Relaxed structures from a DFT study of Ge on S's site in free-standing monolayer GeS (puckered)

They can include metastable forms and reference structures, such as a clean host or a free molecule. Learned potentials proposed many of the starting structures, and made any amorphous part.

A slab (Ge51S49, charge +2), relaxed in r2SCAN+rVV10:
100
Lattice="17.6653 0 0 0 23.0312 0 0 0 19" pbc="T T F"
Ge 0.008 22.87 7.69
S 1.888 21.309 7.81
S 15.789 21.338 7.848
Ge 3.641 0.07 8.04
Ge 14.025 0.085 8.029
Ge 0 18.124 8.022
Ge 10.543 0.062 8.247
Ge 7.127 0.06 8.252
Ge 3.543 18.333 8.297
Ge 14.137 18.351 8.318
Ge 7.075 18.388 8.402
Ge 10.608 18.394 8.408
S 5.342 21.472 8.449
Ge 10.594 4.654 8.544
S 12.336 21.483 8.459
Ge 3.451 4.538 8.626
Ge 0.03 4.573 8.594
Ge 7.035 4.641 8.554
Ge 14.18 4.586 8.591
Ge 0.001 13.665 8.556
Ge 3.551 13.692 8.592
Ge 7.07 13.736 8.635
Ge 10.604 13.737 8.635
Ge 14.119 13.693 8.595
S 8.838 21.443 8.578
S 5.253 2.968 8.735
S 8.821 3.026 8.732
S 12.394 2.996 8.703
Ge 0.003 9.133 8.689
Ge 3.535 9.126 8.692
Ge 7.062 9.093 8.693
Ge 10.603 9.081 8.694
Ge 14.131 9.115 8.685
S 1.799 16.719 8.675
S 15.87 16.721 8.682
S 15.971 2.894 8.789
S 5.278 16.826 8.843
S 8.842 16.808 8.824
S 1.681 2.852 8.91
S 12.403 16.837 8.854
S 1.767 7.523 9.003
S 5.282 7.485 8.995
S 8.829 7.47 9.003
S 12.385 7.466 8.994
S 15.902 7.515 8.995
S 1.778 12.103 8.956
S 5.319 12.124 8.996
S 12.352 12.122 8.996
S 15.89 12.102 8.955
S 8.837 12.152 9.008
Ge 1.664 20.878 10.04
Ge 16.028 20.911 10.082
S 0.004 19.28 10.21
Ge 0.061 22.885 10.263
S 3.439 0.448 10.445
S 14.23 0.518 10.423
S 7.059 0.641 10.603
S 10.604 0.659 10.594
S 7.026 19.245 10.649
S 3.383 19.441 10.566
S 14.3 19.46 10.587
S 10.656 19.253 10.655
S 0.003 14.508 10.829
Ge 5.314 20.945 10.812
Ge 12.364 20.954 10.823
Ge 12.415 2.178 10.943
S 3.507 5.132 10.945
S 7.039 5.117 10.908
S 10.614 5.113 10.903
S 14.165 5.11 10.931
S 17.661 5.165 10.914
S 3.518 14.523 10.872
S 14.155 14.522 10.875
S 7.062 14.568 10.913
S 10.614 14.568 10.913
Ge 8.838 20.828 10.925
Ge 5.22 2.129 10.966
Ge 15.917 2.107 10.977
Ge 8.823 2.267 11.005
S 0 9.826 10.993
S 3.538 9.822 10.997
S 7.069 9.799 10.994
S 10.6 9.79 10.993
S 14.13 9.813 10.989
Ge 1.717 1.989 11.105
Ge 1.753 16.125 11.052
Ge 15.919 16.124 11.057
Ge 5.275 16.143 11.177
Ge 12.4 16.143 11.185
Ge 8.838 16.188 11.161
Ge 5.284 6.744 11.282
Ge 8.827 6.714 11.288
Ge 12.381 6.724 11.279
Ge 1.762 6.774 11.287
Ge 15.901 6.771 11.279
Ge 1.77 11.438 11.282
Ge 5.312 11.423 11.307
Ge 8.838 11.407 11.31
Ge 12.358 11.415 11.304
Ge 15.894 11.433 11.28

A slab (Ge51S49, charge +2), relaxed in r2SCAN+rVV10:
100
Lattice="17.6653 0 0 0 23.0312 0 0 0 19" pbc="T T F"
Ge 17.435 22.916 7.633
Ge 14.016 22.96 7.874
Ge 10.538 22.993 8.047
S 15.873 3.089 8.092
Ge 10.543 4.646 8.131
Ge 14.039 4.736 8.063
Ge 14.143 18.348 8.123
Ge 7.074 0.006 8.244
Ge 10.602 9.148 8.219
Ge 14.148 9.132 8.193
Ge 0.012 13.696 8.208
Ge 3.536 13.701 8.242
Ge 7.051 13.717 8.23
Ge 10.585 13.725 8.204
Ge 14.138 13.712 8.18
Ge 0.042 18.312 8.152
Ge 3.496 18.361 8.219
Ge 7.041 18.393 8.21
Ge 10.592 18.368 8.155
S 15.834 21.339 8.175
S 12.343 3.036 8.304
Ge 0.134 4.535 8.273
Ge 7.074 4.647 8.277
Ge 0.029 9.109 8.256
Ge 3.523 9.105 8.291
Ge 7.024 9.102 8.25
S 12.319 21.373 8.321
Ge 3.669 0.249 8.483
S 8.815 3.008 8.488
Ge 3.496 4.467 8.524
S 8.828 7.533 8.535
S 12.377 7.522 8.514
S 15.916 7.494 8.513
S 8.82 12.114 8.549
S 12.359 12.123 8.516
S 15.904 12.105 8.523
S 1.776 16.725 8.516
S 5.261 16.799 8.548
S 8.811 16.791 8.519
S 12.38 16.78 8.503
S 15.922 16.766 8.472
S 8.794 21.391 8.471
S 5.26 7.448 8.588
S 1.778 7.483 8.63
S 1.772 12.096 8.562
S 5.299 12.104 8.581
S 5.237 21.488 8.626
S 5.315 2.982 8.7
S 1.601 21.937 8.942
S 1.584 2.645 8.976
Ge 0.433 0.732 10.068
S 14.171 0.69 10.173
Ge 15.906 2.226 10.243
S 10.67 0.678 10.345
S 14.157 5.142 10.428
S 14.188 19.201 10.421
S 10.62 5.234 10.472
S 10.609 9.811 10.53
S 14.134 9.81 10.501
S 3.528 14.432 10.549
S 14.138 14.448 10.482
S 17.656 14.429 10.515
S 7.059 14.472 10.527
S 10.599 14.465 10.505
S 3.474 19.134 10.546
S 7.055 19.112 10.521
S 10.631 19.128 10.453
S 17.635 19.095 10.465
S 7.192 0.677 10.565
Ge 12.381 2.329 10.593
S 17.615 5.191 10.554
S 7.105 5.276 10.594
S 3.532 9.804 10.59
S 7.057 9.781 10.556
S 17.653 9.803 10.554
Ge 15.939 20.786 10.556
S 3.518 5.192 10.748
Ge 12.366 20.77 10.68
Ge 8.954 2.292 10.789
Ge 12.401 6.797 10.809
Ge 15.854 6.818 10.813
Ge 12.377 11.429 10.824
Ge 15.887 11.424 10.837
Ge 1.755 16.016 10.841
Ge 15.898 16.039 10.802
Ge 8.834 16.075 10.83
Ge 12.375 16.055 10.813
Ge 8.848 20.712 10.798
S 3.778 0.734 10.851
Ge 1.707 6.827 10.935
Ge 5.328 6.865 10.913
Ge 8.895 6.885 10.851
Ge 1.755 11.415 10.875
Ge 5.305 11.412 10.891
Ge 8.83 11.406 10.854
Ge 5.284 16.05 10.861
Ge 5.305 20.705 10.912
Ge 5.559 2.347 11.034
Ge 1.701 20.547 11.11
Ge 2.018 2.209 11.367

A slab (Ge51S49, charge +2), relaxed in r2SCAN+rVV10:
100
Lattice="17.6653 0 0 0 23.0312 0 0 0 19" pbc="T T F"
Ge 17.651 22.752 7.766
S 15.852 3.204 7.875
Ge 13.963 4.817 7.945
Ge 14.106 22.932 7.925
Ge 0.164 4.624 8.106
Ge 10.477 4.664 8.057
Ge 10.583 22.977 8.069
S 12.301 3.071 8.186
Ge 7.026 4.644 8.222
Ge 14.13 9.164 8.227
Ge 7.085 22.973 8.193
Ge 3.59 0 8.292
Ge 0.013 9.163 8.269
Ge 3.524 9.173 8.304
Ge 7.03 9.165 8.275
Ge 10.6 9.176 8.279
Ge 0.011 13.729 8.311
Ge 3.539 13.734 8.342
Ge 7.064 13.731 8.34
Ge 10.592 13.73 8.314
Ge 14.135 13.731 8.294
Ge 0.021 18.317 8.275
Ge 10.617 18.344 8.266
Ge 14.143 18.324 8.256
Ge 3.532 18.367 8.336
Ge 7.074 18.362 8.303
S 8.774 3.009 8.425
Ge 3.497 4.497 8.438
S 15.877 21.345 8.353
S 12.389 21.402 8.446
S 12.375 7.527 8.524
S 15.903 7.524 8.488
S 8.821 7.57 8.531
S 1.777 21.409 8.537
S 8.849 21.371 8.501
S 5.279 2.978 8.617
S 1.771 7.538 8.583
S 5.26 7.512 8.551
S 1.772 12.122 8.641
S 8.829 12.11 8.634
S 12.364 12.126 8.608
S 15.905 12.125 8.606
S 12.385 16.747 8.622
S 15.915 16.744 8.6
S 1.781 16.752 8.643
S 8.845 16.767 8.639
S 5.297 21.393 8.581
S 5.299 12.124 8.663
S 5.293 16.779 8.666
S 1.552 2.704 8.803
Ge 0.296 1.018 10.045
Ge 15.895 2.368 9.97
S 14.193 0.905 10.215
S 10.666 0.754 10.339
S 14.177 5.069 10.329
S 10.593 5.219 10.415
S 17.614 5.172 10.416
S 7.16 0.662 10.5
Ge 12.318 2.47 10.502
S 7.073 5.278 10.542
S 14.137 9.786 10.547
S 3.524 9.793 10.625
S 7.052 9.772 10.602
S 10.612 9.784 10.6
S 17.649 9.789 10.584
S 0 14.429 10.625
S 7.076 14.449 10.645
S 10.606 14.432 10.624
S 14.142 14.428 10.607
S 3.508 19.141 10.642
S 7.095 19.124 10.598
S 10.651 19.141 10.556
S 17.647 19.116 10.57
S 14.174 19.151 10.552
S 3.679 0.645 10.667
Ge 8.882 2.317 10.738
S 3.513 5.235 10.663
S 3.535 14.438 10.654
Ge 15.923 20.749 10.73
Ge 12.396 6.738 10.79
Ge 15.853 6.774 10.759
Ge 8.862 6.872 10.832
Ge 8.871 20.739 10.844
Ge 12.397 20.754 10.804
Ge 5.445 2.249 10.933
Ge 1.698 6.832 10.868
Ge 5.32 6.892 10.867
Ge 1.749 11.402 10.938
Ge 8.831 11.385 10.932
Ge 12.382 11.403 10.905
Ge 15.886 11.405 10.904
Ge 12.377 16.031 10.934
Ge 15.901 16.03 10.924
Ge 1.731 20.709 10.874
Ge 5.329 20.722 10.913
Ge 5.299 11.4 10.961
Ge 1.763 16.029 10.959
Ge 5.305 16.045 10.974
Ge 8.85 16.051 10.95
Ge 2.08 2.278 11.234

A slab (Ge51S49, charge +2, net moment 2 μB), relaxed in r2SCAN+rVV10:
100
Lattice="17.6653 0 0 0 23.0312 0 0 0 19" pbc="T T F"
Ge 0.001 22.919 7.804
Ge 3.669 0.016 8.036
Ge 13.997 0.015 8.034
S 1.822 21.385 8.063
S 15.846 21.386 8.061
Ge 7.127 23.001 8.149
Ge 10.541 23.002 8.149
Ge 0.001 18.241 8.162
Ge 7.064 18.347 8.345
Ge 10.603 18.347 8.345
Ge 3.521 18.361 8.323
Ge 14.147 18.362 8.323
Ge 3.511 4.576 8.441
Ge 14.154 4.578 8.441
Ge 7.07 4.662 8.376
Ge 10.597 4.663 8.376
S 5.339 21.394 8.436
S 12.328 21.393 8.435
Ge 0.001 4.521 8.471
Ge 0.001 13.686 8.509
Ge 3.531 13.706 8.524
Ge 7.056 13.742 8.539
Ge 10.611 13.742 8.539
Ge 14.136 13.706 8.524
S 8.834 21.361 8.511
S 5.303 2.995 8.578
S 8.833 3.035 8.572
S 12.363 2.996 8.578
Ge 0.001 9.111 8.588
Ge 3.513 9.121 8.574
Ge 7.053 9.132 8.557
Ge 10.613 9.132 8.557
Ge 14.153 9.122 8.574
S 1.748 2.872 8.703
S 15.916 2.874 8.698
S 1.771 16.767 8.71
S 8.834 16.758 8.743
S 15.897 16.767 8.711
S 5.28 7.506 8.849
S 8.833 7.525 8.837
S 12.386 7.507 8.849
S 5.254 16.806 8.783
S 12.414 16.807 8.784
S 1.759 7.497 8.89
S 15.908 7.497 8.889
S 1.767 12.108 8.878
S 5.3 12.128 8.889
S 12.367 12.128 8.889
S 15.9 12.108 8.878
S 8.834 12.157 8.887
Ge 1.679 20.924 10.349
Ge 15.989 20.926 10.348
Ge 0.003 0.169 10.371
S 3.612 0.531 10.42
S 14.055 0.53 10.417
S 0.001 19.315 10.408
S 7.097 0.649 10.468
S 10.57 0.649 10.469
S 7.039 19.168 10.607
S 10.629 19.168 10.608
S 3.419 19.373 10.6
S 14.25 19.375 10.6
S 7.061 5.159 10.734
S 10.605 5.16 10.734
Ge 1.826 1.944 10.847
Ge 15.841 1.943 10.84
Ge 5.349 2.22 10.841
Ge 12.318 2.22 10.84
S 0 5.094 10.781
S 3.527 5.113 10.773
S 14.139 5.114 10.773
S 0.001 14.489 10.798
S 3.514 14.5 10.816
S 7.054 14.532 10.828
S 10.614 14.532 10.828
S 14.154 14.5 10.816
Ge 5.342 20.865 10.807
Ge 12.325 20.865 10.806
Ge 8.833 2.27 10.85
S 0.001 9.804 10.891
S 3.532 9.804 10.882
S 7.066 9.804 10.869
S 10.601 9.804 10.869
S 14.135 9.804 10.882
Ge 8.834 20.766 10.866
Ge 5.292 6.748 11.132
Ge 12.374 6.748 11.132
Ge 8.833 6.764 11.121
Ge 1.754 16.096 11.064
Ge 5.275 16.116 11.113
Ge 8.834 16.147 11.081
Ge 12.392 16.116 11.114
Ge 15.913 16.096 11.065
Ge 1.762 6.716 11.163
Ge 15.904 6.716 11.163
Ge 1.768 11.413 11.194
Ge 5.301 11.414 11.196
Ge 8.833 11.415 11.19
Ge 12.366 11.414 11.196
Ge 15.899 11.413 11.194

A slab (Ge51S49), relaxed in r2SCAN+rVV10:
100
Lattice="17.6653 0 0 0 23.0312 0 0 0 19" pbc="T T F"
Ge 0.004 22.825 7.896
S 1.824 21.308 8.125
S 15.847 21.312 8.121
Ge 3.611 23.003 8.085
Ge 7.103 22.96 8.117
Ge 10.565 22.961 8.116
Ge 14.057 23.007 8.082
Ge 0.002 18.318 8.164
Ge 7.069 18.306 8.232
Ge 10.602 18.308 8.233
Ge 7.04 4.613 8.35
Ge 10.622 4.613 8.348
Ge 3.535 18.368 8.27
Ge 14.134 18.371 8.272
Ge 14.192 4.553 8.443
Ge 0.001 13.74 8.419
Ge 3.524 13.75 8.422
Ge 14.143 13.749 8.422
Ge 7.055 13.767 8.424
Ge 10.613 13.766 8.424
S 5.335 21.349 8.387
S 8.835 21.325 8.421
S 12.335 21.352 8.386
S 8.831 3.011 8.548
Ge 0.001 4.497 8.529
Ge 3.466 4.543 8.45
Ge 0.001 9.139 8.495
Ge 3.51 9.149 8.48
Ge 7.058 9.168 8.451
Ge 10.605 9.169 8.451
Ge 14.155 9.15 8.478
S 5.284 2.977 8.609
S 12.379 2.98 8.606
S 8.836 16.702 8.597
S 1.768 16.765 8.609
S 5.274 16.75 8.639
S 12.397 16.753 8.642
S 15.899 16.766 8.609
S 8.832 7.564 8.74
S 8.834 12.177 8.75
S 1.742 2.889 8.83
S 15.916 2.899 8.816
S 1.758 7.534 8.809
S 15.907 7.535 8.807
S 5.292 7.558 8.752
S 12.372 7.56 8.751
S 1.763 12.147 8.764
S 15.903 12.146 8.764
S 5.292 12.157 8.759
S 12.375 12.156 8.759
Ge 0 0.54 10.279
S 3.629 0.462 10.439
S 14.04 0.467 10.435
S 7.108 0.586 10.429
S 10.559 0.588 10.427
S 0.002 19.248 10.391
Ge 1.697 20.914 10.436
Ge 15.979 20.919 10.429
S 7.063 19.087 10.489
S 10.608 19.089 10.49
S 3.476 19.236 10.527
S 14.197 19.243 10.53
S 3.546 5.213 10.746
S 7.065 5.206 10.68
S 10.599 5.207 10.678
S 14.117 5.216 10.742
S 0.001 14.515 10.697
S 3.518 14.518 10.705
S 7.058 14.517 10.709
S 10.611 14.516 10.71
S 14.15 14.518 10.705
Ge 5.325 20.756 10.735
Ge 12.345 20.76 10.734
Ge 12.357 2.11 10.848
Ge 8.833 2.201 10.805
S -0.002 5.198 10.819
S 0 9.858 10.792
S 3.534 9.859 10.779
S 7.068 9.864 10.754
S 10.597 9.864 10.754
S 14.132 9.858 10.779
Ge 8.835 20.691 10.752
Ge 5.31 2.108 10.851
Ge 1.758 16.138 10.937
Ge 8.835 16.135 10.932
Ge 15.91 16.138 10.937
Ge 5.31 6.817 11.041
Ge 8.832 6.804 11.023
Ge 12.354 6.818 11.04
Ge 5.289 16.133 10.961
Ge 12.38 16.132 10.963
Ge 1.907 1.991 11.075
Ge 15.761 2.003 11.061
Ge 1.774 6.805 11.104
Ge 15.889 6.807 11.102
Ge 1.768 11.468 11.073
Ge 5.301 11.469 11.062
Ge 8.833 11.475 11.051
Ge 12.365 11.469 11.062
Ge 15.898 11.467 11.073

A slab (Ge51S49), relaxed in r2SCAN+rVV10:
100
Lattice="17.6653 0 0 0 23.0312 0 0 0 19" pbc="T T F"
Ge 0.007 22.832 7.894
S 1.826 21.31 8.123
S 15.85 21.316 8.117
Ge 3.612 23.003 8.083
Ge 7.104 22.96 8.115
Ge 10.566 22.961 8.111
Ge 14.059 23.008 8.079
Ge 0.004 18.317 8.16
Ge 7.07 18.306 8.227
Ge 10.604 18.308 8.227
Ge 7.04 4.613 8.35
Ge 10.624 4.614 8.348
Ge 3.537 18.368 8.266
Ge 14.138 18.373 8.268
Ge 14.196 4.552 8.445
Ge 7.059 9.167 8.449
Ge 10.607 9.168 8.448
Ge 0.003 13.739 8.415
Ge 3.526 13.749 8.418
Ge 14.145 13.748 8.417
Ge 7.056 13.766 8.419
Ge 10.615 13.765 8.418
S 5.336 21.349 8.386
S 8.836 21.325 8.419
S 12.337 21.352 8.381
S 8.833 3.013 8.547
Ge 0.003 4.496 8.534
Ge 3.465 4.541 8.453
Ge 0.003 9.137 8.496
Ge 3.51 9.149 8.48
Ge 14.158 9.149 8.478
S 5.284 2.977 8.61
S 12.381 2.981 8.605
S 8.838 16.702 8.592
S 1.771 16.765 8.605
S 5.276 16.75 8.635
S 12.4 16.754 8.636
S 15.901 16.766 8.605
S 8.833 7.563 8.738
S 8.836 12.177 8.744
S 1.743 2.886 8.837
S 15.918 2.897 8.821
S 1.76 7.533 8.812
S 15.909 7.533 8.81
S 5.293 7.558 8.752
S 12.374 7.56 8.75
S 1.765 12.146 8.761
S 15.906 12.145 8.76
S 5.294 12.156 8.756
S 12.377 12.156 8.754
Ge 0 0.54 10.281
S 3.63 0.461 10.438
S 14.041 0.466 10.433
S 7.109 0.586 10.426
S 10.561 0.588 10.423
S 0.003 19.248 10.387
Ge 1.699 20.913 10.434
Ge 15.983 20.92 10.424
S 7.066 19.086 10.486
S 10.611 19.088 10.485
S 3.477 19.236 10.525
S 14.201 19.247 10.526
S 3.548 5.213 10.748
S 7.066 5.206 10.679
S 10.6 5.207 10.678
S 14.118 5.216 10.743
S 0.003 14.515 10.693
S 3.52 14.518 10.701
S 7.06 14.517 10.704
S 10.614 14.517 10.703
S 14.152 14.518 10.7
Ge 8.837 20.69 10.749
Ge 5.328 20.755 10.733
Ge 12.346 20.762 10.73
Ge 12.358 2.11 10.847
Ge 8.835 2.2 10.803
S 0 5.196 10.823
S 0.002 9.859 10.792
S 3.536 9.86 10.779
S 7.07 9.865 10.752
S 10.599 9.865 10.751
S 14.134 9.859 10.777
Ge 5.311 2.107 10.851
Ge 1.76 16.137 10.934
Ge 8.837 16.135 10.927
Ge 15.911 16.138 10.933
Ge 5.311 6.817 11.041
Ge 8.833 6.804 11.022
Ge 12.355 6.819 11.039
Ge 8.835 11.476 11.046
Ge 5.291 16.132 10.957
Ge 12.382 16.132 10.957
Ge 1.907 1.987 11.082
Ge 15.762 2 11.065
Ge 1.776 6.804 11.106
Ge 15.89 6.805 11.105
Ge 1.769 11.468 11.071
Ge 5.303 11.47 11.059
Ge 12.367 11.47 11.058
Ge 15.9 11.468 11.07

A slab (Ge51S49), relaxed in r2SCAN+rVV10:
100
Lattice="17.6653 0 0 0 23.0312 0 0 0 19" pbc="T T F"
Ge 3.646 22.816 7.847
Ge 3.494 4.555 7.99
Ge 7.056 4.577 7.978
Ge 10.589 4.575 8.04
Ge 3.499 9.148 8.002
Ge 17.645 9.14 8.036
Ge 7.032 9.167 7.995
Ge 10.592 9.176 8.01
Ge 14.14 9.154 8.043
Ge 3.519 13.788 8.014
Ge 7.077 13.785 8.014
Ge 10.625 13.768 8.033
Ge 7.118 18.338 8.014
Ge 3.57 18.388 8.044
Ge 7.122 22.932 7.98
Ge 0.247 0.044 8.051
Ge 14.133 4.498 8.116
Ge 17.547 4.481 8.069
Ge 14.152 13.774 8.069
Ge 17.663 13.785 8.063
Ge 10.649 18.382 8.073
Ge 14.181 18.422 8.149
Ge 10.637 22.992 8.113
S 1.724 2.904 8.192
S 5.277 2.96 8.229
Ge 17.642 18.469 8.207
Ge 14.129 0.121 8.342
S 8.811 2.97 8.311
S 1.743 7.531 8.323
S 5.267 7.545 8.3
S 8.809 7.574 8.298
S 12.355 7.564 8.322
S 1.76 12.174 8.331
S 5.291 12.188 8.301
S 8.843 12.168 8.311
S 12.389 12.157 8.343
S 5.332 16.742 8.302
S 8.894 16.746 8.334
S 1.839 21.29 8.265
S 5.403 21.265 8.257
S 12.315 2.958 8.443
S 15.889 7.532 8.362
S 15.909 12.163 8.359
S 1.737 16.847 8.379
S 12.424 16.789 8.374
S 8.892 21.357 8.361
S 15.93 16.808 8.457
S 12.438 21.423 8.487
S 15.852 2.865 8.56
S 16.064 21.776 8.948
S 3.545 0.559 10.117
S 7.011 0.648 10.262
Ge 1.552 1.819 10.275
S -0.001 5.205 10.348
S 3.498 5.191 10.294
S 7.03 5.253 10.284
S 10.552 5.305 10.33
S 0.005 9.848 10.334
S 14.133 9.845 10.346
S 3.527 9.857 10.298
S 7.045 9.868 10.293
S 10.586 9.857 10.315
S 3.539 14.486 10.314
S 7.083 14.458 10.318
S 10.628 14.451 10.337
S 7.117 19.019 10.321
S 3.6 19.055 10.328
S 10.506 0.676 10.401
S 14.091 5.28 10.381
S 0.023 14.463 10.373
S 14.15 14.451 10.38
S 10.627 19.056 10.381
S 14.153 19.08 10.446
Ge 5.232 2.244 10.515
S 0.09 19.134 10.543
S 13.941 0.757 10.619
Ge 8.738 2.274 10.616
Ge 1.753 6.819 10.619
Ge 5.25 6.828 10.598
Ge 8.776 6.892 10.603
Ge 12.333 6.904 10.633
Ge 1.769 11.46 10.628
Ge 5.283 11.474 10.599
Ge 8.82 11.468 10.609
Ge 12.363 11.453 10.641
Ge 5.323 16.083 10.608
Ge 8.858 16.055 10.635
Ge 5.362 20.634 10.592
Ge 1.853 20.797 10.64
Ge 17.292 0.141 10.692
Ge 15.903 6.834 10.666
Ge 15.905 11.448 10.655
Ge 15.916 16.043 10.731
Ge 1.784 16.083 10.668
Ge 12.386 16.063 10.672
Ge 8.852 20.645 10.661
Ge 12.194 2.355 10.777
Ge 12.381 20.669 10.76
Ge 15.803 2.232 10.908
Ge 15.978 20.565 11.153

A slab (Ge51S49, net moment 2 μB), relaxed in r2SCAN+rVV10:
100
Lattice="17.6653 0 0 0 23.0312 0 0 0 19" pbc="T T F"
Ge 10.577 22.972 8.048
Ge 14.068 22.979 8.013
Ge 14.146 13.749 8.148
Ge 10.608 13.753 8.146
Ge 7.067 18.341 8.072
Ge 10.596 18.326 8.057
Ge -0.002 18.394 8.081
Ge 3.535 18.398 8.115
Ge 14.123 18.372 8.09
Ge 3.578 23.021 8.115
Ge 7.088 22.976 8.07
Ge 17.645 22.954 8.075
Ge 7.039 4.594 8.196
Ge 10.584 4.613 8.164
Ge 14.143 4.586 8.197
Ge 0.004 9.128 8.24
Ge 3.513 9.146 8.232
Ge 14.157 9.134 8.223
Ge 7.062 9.174 8.205
Ge 10.612 9.159 8.207
Ge 0.003 13.748 8.156
Ge 3.522 13.75 8.156
Ge 7.056 13.752 8.152
S 15.856 21.371 8.227
Ge 0.063 4.498 8.294
Ge 3.507 4.541 8.263
S 8.837 21.349 8.347
S 1.792 21.375 8.259
S 12.337 21.355 8.331
S 8.825 2.997 8.433
S 12.354 2.992 8.417
S 8.828 16.723 8.384
S 12.374 16.738 8.391
S 1.759 16.801 8.425
S 5.283 16.762 8.414
S 15.909 16.788 8.41
S 5.32 21.37 8.358
S 15.891 2.926 8.479
S 5.304 2.964 8.508
S 12.379 7.545 8.526
S 5.299 7.567 8.524
S 8.833 7.569 8.513
S 1.763 12.145 8.491
S 5.288 12.149 8.483
S 15.907 12.145 8.486
S 8.833 12.155 8.471
S 12.378 12.15 8.475
S 1.76 7.527 8.571
S 15.912 7.52 8.562
S 1.794 2.903 8.677
S 10.598 19.043 10.349
S 7.122 0.602 10.38
S 10.588 0.629 10.354
S 14.042 0.586 10.357
S 0 14.494 10.442
S 3.522 14.496 10.445
S 7.059 14.481 10.442
S 10.605 14.479 10.436
S 14.144 14.493 10.437
S 3.522 19.131 10.406
S 7.075 19.055 10.361
S 14.138 19.108 10.373
S 17.65 19.19 10.367
S 3.646 0.539 10.46
S 10.597 5.242 10.486
S 14.131 5.203 10.514
S 7.071 5.26 10.508
S -0.001 9.866 10.528
S 3.53 9.868 10.525
S 7.069 9.881 10.503
S 10.606 9.874 10.5
S 14.138 9.865 10.512
Ge 15.901 20.814 10.549
Ge 0.15 0.435 10.564
Ge 15.872 2 10.63
S 17.659 5.19 10.583
S 3.559 5.266 10.554
Ge 12.345 20.664 10.649
Ge 1.738 20.793 10.563
Ge 8.839 2.229 10.71
Ge 12.324 2.24 10.693
Ge 1.76 16.107 10.73
Ge 5.295 16.1 10.723
Ge 8.834 16.089 10.704
Ge 12.37 16.099 10.706
Ge 15.903 16.108 10.718
Ge 5.329 20.693 10.671
Ge 8.842 20.655 10.654
Ge 5.347 2.168 10.783
Ge 12.372 6.828 10.821
Ge 5.314 6.878 10.829
Ge 8.838 6.858 10.812
Ge 1.764 11.479 10.805
Ge 5.297 11.484 10.795
Ge 8.839 11.489 10.782
Ge 12.375 11.482 10.785
Ge 15.9 11.478 10.798
Ge 1.764 6.824 10.874
Ge 15.896 6.807 10.859
Ge 1.951 2.146 10.987

A slab (Ge51S49), relaxed in r2SCAN+rVV10:
100
Lattice="17.6653 0 0 0 23.0312 0 0 0 19" pbc="T T F"
Ge 14.067 22.853 7.915
Ge 10.571 4.608 8.048
Ge 10.574 22.938 8.03
Ge 0.1 4.54 8.11
Ge 3.555 4.56 8.111
Ge 7.052 4.579 8.088
Ge 14.13 4.608 8.077
Ge 7.081 9.21 8.129
Ge 10.626 9.176 8.134
Ge 14.16 9.155 8.146
Ge 10.602 13.771 8.149
Ge 14.144 13.77 8.15
Ge 10.578 18.327 8.099
Ge 7.05 18.366 8.142
Ge 14.117 18.352 8.105
Ge 7.047 22.961 8.099
Ge 0.01 9.158 8.156
Ge 3.524 9.183 8.152
Ge 0.004 13.772 8.171
Ge 3.525 13.771 8.176
Ge 7.056 13.766 8.16
Ge 0.006 18.403 8.172
Ge 3.51 18.4 8.19
Ge 3.521 23.018 8.224
Ge 17.601 0.06 8.278
S 8.833 2.977 8.349
S 12.359 2.996 8.279
S 15.904 2.954 8.261
S 12.314 21.294 8.336
S 15.879 21.351 8.31
S 5.321 2.959 8.428
S 15.918 7.537 8.448
S 5.315 7.602 8.408
S 8.846 7.587 8.411
S 12.391 7.551 8.43
S 8.805 16.737 8.436
S 12.351 16.729 8.408
S 15.913 16.784 8.449
S 8.815 21.347 8.389
S 1.823 2.931 8.466
S 1.77 7.554 8.451
S 1.765 12.162 8.48
S 5.289 12.158 8.469
S 8.833 12.165 8.453
S 12.376 12.167 8.452
S 15.907 12.163 8.467
S 1.756 16.786 8.497
S 5.271 16.78 8.468
S 5.275 21.365 8.452
S 1.712 21.477 8.603
S 14.084 0.632 10.222
Ge 16.084 1.743 10.217
S 10.631 0.668 10.311
S 7.12 0.648 10.385
S 0.01 5.171 10.412
S 10.609 5.24 10.368
S 14.151 5.182 10.392
S 3.575 5.285 10.406
S 7.085 5.279 10.39
S 14.142 9.845 10.446
S 7.078 9.86 10.444
S 10.615 9.854 10.439
S 10.597 14.463 10.448
S 14.133 14.478 10.447
S 10.583 19.042 10.397
S 7.067 19.073 10.439
S 14.104 19.059 10.388
S 3.632 0.672 10.512
S 0.002 9.846 10.461
S 3.534 9.845 10.464
S 3.526 14.469 10.479
S 7.055 14.461 10.46
S 17.657 14.472 10.472
S 3.53 19.088 10.493
S 17.622 19.132 10.474
Ge 8.863 2.263 10.647
Ge 12.363 2.311 10.569
Ge 15.843 20.756 10.642
Ge 5.364 2.272 10.746
Ge 1.77 6.818 10.743
Ge 12.389 6.813 10.718
Ge 15.923 6.789 10.73
Ge 5.323 6.896 10.707
Ge 8.853 6.865 10.704
Ge 12.38 11.459 10.75
Ge 8.826 16.068 10.745
Ge 12.36 16.084 10.723
Ge 12.342 20.648 10.663
Ge 8.839 20.673 10.701
Ge 1.909 2.317 10.816
Ge 1.766 11.451 10.777
Ge 5.302 11.455 10.768
Ge 8.846 11.464 10.752
Ge 15.903 11.455 10.764
Ge 1.757 16.074 10.79
Ge 5.293 16.075 10.771
Ge 15.893 16.089 10.754
Ge 5.309 20.697 10.754
Ge 1.747 20.674 10.854
Ge 0.189 0.455 11.085
